Relaxed crystal structures

BaSn2Te2S (Imm2), relaxed in r2SCAN:
{"group": "Imm2", "cell": {"a": 4.494, "b": 19.24, "c": 4.615}, "sites": [["Ba", "2a", 0, 0, 0], ["S", "2b", 0, 0.5, -0.0033], ["Te", "4d", 0, 0.1762, 1.1231], ["Sn", "4d", 0, 0.3426, 0.0482]]}

BaSn2Te2S (Pmn21), relaxed in r2SCAN:
{"group": "Pmn2_1", "cell": {"a": 4.503, "b": 19.325, "c": 4.572}, "sites": [["Ba", "2a", 0, 0.9183, 0], ["S", "2a", 0, 0.0838, -0.0002], ["Sn", "2a", 0, 0.2467, 0.0325], ["Te", "2a", 0, 0.414, 0.0892], ["Sn", "2a", 0, 0.5796, 0.0454], ["Te", "2a", 0, 0.7424, 0.0952]]}

BaSn4Te3S2 (R-3m), relaxed in r2SCAN:
{"group": "R-3m", "cell": {"a": 4.452, "c": 54.182}, "sites": [["Ba", "3a", 0, 0, 0], ["Te", "6c", 0, 0, 0.0976], ["Sn", "6c", 0, 0, 0.2012], ["S", "6c", 0, 0, 0.2993], ["Sn", "6c", 0, 0, 0.3962], ["Te", "3b", 0, 0, 0.5]]}

BaSn2Te2S (Pm), relaxed in r2SCAN:
{"group": "Pm", "cell": {"a": 4.553, "b": 4.502, "c": 19.65, "beta": 89.99}, "sites": [["Ba", "1a", 0, 0, 0], ["Ba", "1b", 0.4951, 0.5, 0.8317], ["Sn", "1a", 0.0324, 0, 0.331], ["Sn", "1a", 0.0491, 0, 0.652], ["Sn", "1b", 0.5102, 0.5, 0.1523], ["Sn", "1b", 0.5575, 0.5, 0.4909], ["Te", "1a", 0.0626, 0, 0.1735], ["Te", "1a", 0.0889, 0, 0.4983], ["Te", "1b", 0.5776, 0.5, 0.3331], ["Te", "1b", 0.6062, 0.5, 0.6563], ["S", "1a", 0.9954, 0, 0.845], ["S", "1b", 0.4977, 0.5, 0.0113]]}

BaSb2Te2S2 (P21/m), relaxed in r2SCAN:
{"group": "P2_1/m", "cell": {"a": 8.816, "b": 4.389, "c": 12.372, "beta": 97.67}, "sites": [["Ba", "2e", 0.7596, 0.25, 0.0573], ["S", "2e", 0.0131, 0.75, 0.1224], ["S", "2e", 0.5295, 0.75, 0.1257], ["Sb", "2e", 0.0553, 0.75, 0.3173], ["Sb", "2e", 0.5504, 0.75, 0.321], ["Te", "2e", 0.3466, 0.25, 0.3616], ["Te", "2e", 0.8503, 0.25, 0.3623]]}

BaSb2Te2S2 (P-1), relaxed in r2SCAN:
{"group": "P-1", "cell": {"a": 8.465, "b": 4.684, "c": 12.481, "alpha": 85.69, "beta": 99.75, "gamma": 89.99}, "sites": [["Ba", "2i", 0.2353, 0.7363, 0.9384], ["Sb", "2i", 0.082, 0.6919, 0.3173], ["Sb", "2i", 0.4232, 0.3079, 0.6812], ["Te", "2i", 0.159, 0.7215, 0.6365], ["Te", "2i", 0.3397, 0.2754, 0.3599], ["S", "2i", 0.0205, 0.7479, 0.1226], ["S", "2i", 0.4595, 0.2518, 0.8763]]}

Ba4Sb6Te9S4 (C2/m), relaxed in r2SCAN:
{"group": "C2/m", "cell": {"a": 34.24, "b": 4.432, "c": 11.817, "beta": 110.69}, "sites": [["Te", "2a", 0, 0, 0], ["Sb", "4i", 0.5386, 0, 0.8835], ["Te", "4i", 0.0881, 0, 0.8089], ["Sb", "4i", 0.0757, 0, 0.2886], ["Te", "4i", 0.5289, 0, 0.3623], ["Te", "4i", 0.6072, 0, 0.1391], ["Sb", "4i", 0.1535, 0, 0.0416], ["Te", "4i", 0.7033, 0, 0.9839], ["S", "4i", 0.1408, 0, 0.4661], ["Ba", "4i", 0.6943, 0, 0.3919], ["S", "4i", 0.2513, 0, 0.3353], ["Ba", "4i", 0.8002, 0, 0.2597]]}

BaSn3Te2S2 (Pm), relaxed in r2SCAN:
{"group": "Pm", "cell": {"a": 4.616, "b": 4.385, "c": 12.836, "beta": 107.16}, "sites": [["Ba", "1a", 0, 0, 0], ["S", "1b", 0.5395, 0.5, 0.0513], ["Sn", "1b", 0.6653, 0.5, 0.2552], ["S", "1a", 0.3124, 0, 0.2575], ["Sn", "1a", 0.1774, 0, 0.4477], ["Te", "1b", 0.62, 0.5, 0.5311], ["Te", "1a", 0.2412, 0, 0.756], ["Sn", "1b", 0.6561, 0.5, 0.7586]]}

BaSb2Te2S2 (Pnma), relaxed in r2SCANh:
{"group": "Pnma", "cell": {"a": 12.303, "b": 4.367, "c": 16.326}, "sites": [["Ba", "4c", 0.2499, 0.25, 0.6813], ["Sb", "4c", 0.0782, 0.25, 0.3726], ["Sb", "4c", 0.1274, 0.25, 0.9323], ["Te", "4c", 0.3364, 0.25, 0.0117], ["S", "4c", 0.2619, 0.25, 0.3166], ["Te", "4c", 0.0479, 0.25, 0.0948], ["S", "4c", -0.0164, 0.25, 0.7109]]}

BaAs2Te2S2 (P-1), relaxed in r2SCANh:
{"group": "P-1", "cell": {"a": 7.83, "b": 4.834, "c": 12.251, "alpha": 81.86, "beta": 99.18, "gamma": 90.02}, "sites": [["Ba", "2i", 0.2327, 0.7427, 0.9285], ["As", "2i", 0.0821, 0.6523, 0.3135], ["As", "2i", 0.4255, 0.3476, 0.6852], ["Te", "2i", 0.1579, 0.7199, 0.6307], ["Te", "2i", 0.3401, 0.2736, 0.3627], ["S", "2i", 0.0288, 0.7337, 0.1293], ["S", "2i", 0.4643, 0.2667, 0.8697]]}

BaSb2Se2S2 (P-1), relaxed in r2SCAN:
{"group": "P-1", "cell": {"a": 7.932, "b": 4.766, "c": 12.16, "alpha": 88.15, "beta": 99.37, "gamma": 90.01}, "sites": [["Ba", "2i", 0.2333, 0.7246, 0.93], ["Sb", "2i", 0.0859, 0.7107, 0.3283], ["Sb", "2i", 0.4217, 0.2897, 0.6702], ["Se", "2i", 0.1608, 0.6595, 0.6435], ["Se", "2i", 0.3386, 0.3379, 0.3565], ["S", "2i", 0.0296, 0.7676, 0.1301], ["S", "2i", 0.465, 0.2325, 0.8688]]}
